Relaxed crystal structures

Sc32MnSb31 (Im-3m), relaxed in r2SCAN:
{"group": "Im-3m", "cell": {"a": 14.466}, "sites": [["Sc", "16f", 0.1349, 0.1349, 0.1349], ["Sc", "48k", 0.1234, 0.1234, 0.3767], ["Mn", "2a", 0, 0, 0], ["Sb", "6b", 0, 0.5, 0.5], ["Sb", "8c", 0.25, 0.25, 0.25], ["Sb", "12d", 0.25, 0, 0.5], ["Sb", "12e", 0.2145, 0, 0], ["Sb", "24h", 0, 0.2548, 0.2548]]}

Sc32ZnSb31 (Im-3m), no spin, relaxed in r2SCAN:
{"group": "Im-3m", "cell": {"a": 14.471}, "sites": [["Sc", "16f", 0.1332, 0.1332, 0.1332], ["Sc", "48k", 0.123, 0.123, 0.3755], ["Zn", "2a", 0, 0, 0], ["Sb", "6b", 0, 0.5, 0.5], ["Sb", "8c", 0.25, 0.25, 0.25], ["Sb", "12d", 0.25, 0, 0.5], ["Sb", "12e", 0.2235, 0, 0], ["Sb", "24h", 0, 0.256, 0.256]]}

Sc32NiSb31 (Im-3m), relaxed in r2SCAN:
{"group": "Im-3m", "cell": {"a": 14.433}, "sites": [["Sc", "16f", 0.1321, 0.1321, 0.1321], ["Sc", "48k", 0.1228, 0.1228, 0.3743], ["Ni", "2a", 0, 0, 0], ["Sb", "6b", 0, 0.5, 0.5], ["Sb", "8c", 0.25, 0.25, 0.25], ["Sb", "12d", 0.25, 0, 0.5], ["Sb", "12e", 0.2187, 0, 0], ["Sb", "24h", 0, 0.2557, 0.2557]]}

Sc32PtSb31 (Im-3m), no spin, relaxed in r2SCAN:
{"group": "Im-3m", "cell": {"a": 14.441}, "sites": [["Sc", "16f", 0.1213, 0.1213, 0.1213], ["Sc", "48k", 0.1251, 0.1251, 0.3715], ["Pt", "2a", 0, 0, 0], ["Sb", "6b", 0, 0.5, 0.5], ["Sb", "8c", 0.25, 0.25, 0.25], ["Sb", "12d", 0.25, 0, 0.5], ["Sb", "12e", 0.2431, 0, 0], ["Sb", "24h", 0, 0.249, 0.249]]}

Sc32AuSb31 (Im-3m), relaxed in r2SCAN:
{"group": "Im-3m", "cell": {"a": 14.441}, "sites": [["Sc", "16f", 0.1286, 0.1286, 0.1286], ["Sc", "48k", 0.1234, 0.1234, 0.3729], ["Au", "2a", 0, 0, 0], ["Sb", "6b", 0, 0.5, 0.5], ["Sb", "8c", 0.25, 0.25, 0.25], ["Sb", "12d", 0.25, 0, 0.5], ["Sb", "12e", 0.2339, 0, 0], ["Sb", "24h", 0, 0.255, 0.255]]}

Sc32GaSb31 (Im-3m), no spin, relaxed in r2SCAN:
{"group": "Im-3m", "cell": {"a": 14.481}, "sites": [["Sc", "16f", 0.1339, 0.1339, 0.1339], ["Sc", "48k", 0.1232, 0.1232, 0.3762], ["Ga", "2a", 0, 0, 0], ["Sb", "6b", 0, 0.5, 0.5], ["Sb", "8c", 0.25, 0.25, 0.25], ["Sb", "12d", 0.25, 0, 0.5], ["Sb", "12e", 0.2253, 0, 0], ["Sb", "24h", 0, 0.2552, 0.2552]]}

Sc32AuSb31 (Im-3m), relaxed in PBEsol:
{"group": "Im-3m", "cell": {"a": 14.258}, "sites": [["Sc", "16f", 0.1275, 0.1275, 0.1275], ["Sc", "48k", 0.1234, 0.1234, 0.3728], ["Au", "2a", 0, 0, 0], ["Sb", "6b", 0, 0.5, 0.5], ["Sb", "8c", 0.25, 0.25, 0.25], ["Sb", "12d", 0.25, 0, 0.5], ["Sb", "12e", 0.2372, 0, 0], ["Sb", "24h", 0, 0.2536, 0.2536]]}

Sc32SiSb31 (Im-3m), relaxed in PBEsol:
{"group": "Im-3m", "cell": {"a": 14.261}, "sites": [["Sc", "16f", 0.1177, 0.1177, 0.1177], ["Sc", "48k", 0.1269, 0.1269, 0.3756], ["Si", "2a", 0, 0, 0], ["Sb", "6b", 0, 0.5, 0.5], ["Sb", "8c", 0.25, 0.25, 0.25], ["Sb", "12d", 0.25, 0, 0.5], ["Sb", "12e", 0.2595, 0, 0], ["Sb", "24h", 0, 0.2444, 0.2444]]}

Sc32OsSb31 (Im-3m), relaxed in PBEsol:
{"group": "Im-3m", "cell": {"a": 14.261}, "sites": [["Sc", "16f", 0.1141, 0.1141, 0.1141], ["Sc", "48k", 0.1294, 0.1294, 0.3798], ["Os", "2a", 0, 0, 0], ["Sb", "6b", 0, 0.5, 0.5], ["Sb", "8c", 0.25, 0.25, 0.25], ["Sb", "12d", 0.25, 0, 0.5], ["Sb", "12e", 0.2767, 0, 0], ["Sb", "24h", 0, 0.2399, 0.2399]]}

ScSb (Pm-3m), no spin, relaxed in r2SCAN:
{"group": "Pm-3m", "cell": {"a": 3.619}, "sites": [["Sc", "1a", 0, 0, 0], ["Sb", "1b", 0.5, 0.5, 0.5]]}

Sc32IrSb31 (Im-3m), relaxed in r2SCAN:
{"group": "Im-3m", "cell": {"a": 14.44}, "sites": [["Sc", "16f", 0.1163, 0.1163, 0.1163], ["Sc", "48k", 0.126, 0.126, 0.3715], ["Ir", "2a", 0, 0, 0], ["Sb", "6b", 0, 0.5, 0.5], ["Sb", "8c", 0.25, 0.25, 0.25], ["Sb", "12d", 0.25, 0, 0.5], ["Sb", "12e", 0.254, 0, 0], ["Sb", "24h", 0, 0.2448, 0.2448]]}

Sc32GeSb31 (Im-3m), relaxed in r2SCAN:
{"group": "Im-3m", "cell": {"a": 14.458}, "sites": [["Sc", "16f", 0.1189, 0.1189, 0.1189], ["Sc", "48k", 0.1259, 0.1259, 0.3741], ["Ge", "2a", 0, 0, 0], ["Sb", "6b", 0, 0.5, 0.5], ["Sb", "8c", 0.25, 0.25, 0.25], ["Sb", "12d", 0.25, 0, 0.5], ["Sb", "12e", 0.2562, 0, 0], ["Sb", "24h", 0, 0.2455, 0.2455]]}

Sc32CuSb31 (Im-3m), relaxed in r2SCAN:
{"group": "Im-3m", "cell": {"a": 14.443}, "sites": [["Sc", "16f", 0.1334, 0.1334, 0.1334], ["Sc", "48k", 0.1225, 0.1225, 0.3747], ["Cu", "2a", 0, 0, 0], ["Sb", "6b", 0, 0.5, 0.5], ["Sb", "8c", 0.25, 0.25, 0.25], ["Sb", "12d", 0.25, 0, 0.5], ["Sb", "12e", 0.2188, 0, 0], ["Sb", "24h", 0, 0.2563, 0.2563]]}

Sc32AlSb31 (Im-3m), relaxed in r2SCAN:
{"group": "Im-3m", "cell": {"a": 14.469}, "sites": [["Sc", "16f", 0.1339, 0.1339, 0.1339], ["Sc", "48k", 0.1232, 0.1232, 0.3762], ["Al", "2a", 0, 0, 0], ["Sb", "6b", 0, 0.5, 0.5], ["Sb", "8c", 0.25, 0.25, 0.25], ["Sb", "12d", 0.25, 0, 0.5], ["Sb", "12e", 0.2207, 0, 0], ["Sb", "24h", 0, 0.2553, 0.2553]]}

Sc32CrSb31 (Im-3m), relaxed in r2SCAN:
{"group": "Im-3m", "cell": {"a": 14.459}, "sites": [["Sc", "16f", 0.1346, 0.1346, 0.1346], ["Sc", "48k", 0.1229, 0.1229, 0.3758], ["Cr", "2a", 0, 0, 0], ["Sb", "6b", 0, 0.5, 0.5], ["Sb", "8c", 0.25, 0.25, 0.25], ["Sb", "12d", 0.25, 0, 0.5], ["Sb", "12e", 0.2174, 0, 0], ["Sb", "24h", 0, 0.2557, 0.2557]]}

Sc32MgSb31 (Im-3m), relaxed in r2SCAN:
{"group": "Im-3m", "cell": {"a": 14.475}, "sites": [["Sc", "16f", 0.1359, 0.1359, 0.1359], ["Sc", "48k", 0.1231, 0.1231, 0.3766], ["Mg", "2a", 0, 0, 0], ["Sb", "6b", 0, 0.5, 0.5], ["Sb", "8c", 0.25, 0.25, 0.25], ["Sb", "12d", 0.25, 0, 0.5], ["Sb", "12e", 0.2164, 0, 0], ["Sb", "24h", 0, 0.2555, 0.2555]]}

Sc32Sb31 (Im-3m), no spin, relaxed in r2SCAN:
{"group": "Im-3m", "cell": {"a": 14.46}, "sites": [["Sc", "16f", 0.1333, 0.1333, 0.1333], ["Sc", "48k", 0.1223, 0.1223, 0.3747], ["Sb", "6b", 0, 0.5, 0.5], ["Sb", "8c", 0.25, 0.25, 0.25], ["Sb", "12d", 0.25, 0, 0.5], ["Sb", "12e", 0.2237, 0, 0], ["Sb", "24h", 0, 0.2563, 0.2563]]}
